Relaxed crystal structures

YI3 (Cmcm), relaxed in r2SCAN+rVV10:
{"group": "Cmcm", "cell": {"a": 4.144, "b": 14.017, "c": 10.025}, "sites": [["Y", "4c", 0, 0.246, 0.25], ["I", "4c", 0, 0.5868, 0.25], ["I", "8f", 0, 0.8542, 0.0688]]}

BiOI (R-3m), relaxed in r2SCAN+rVV10:
{"group": "R-3m", "cell": {"a": 4.041, "c": 32.345}, "sites": [["Bi", "6c", 0, 0, 0.3789], ["O", "6c", 0, 0, 0.3077], ["I", "6c", 0, 0, 0.1138]]}
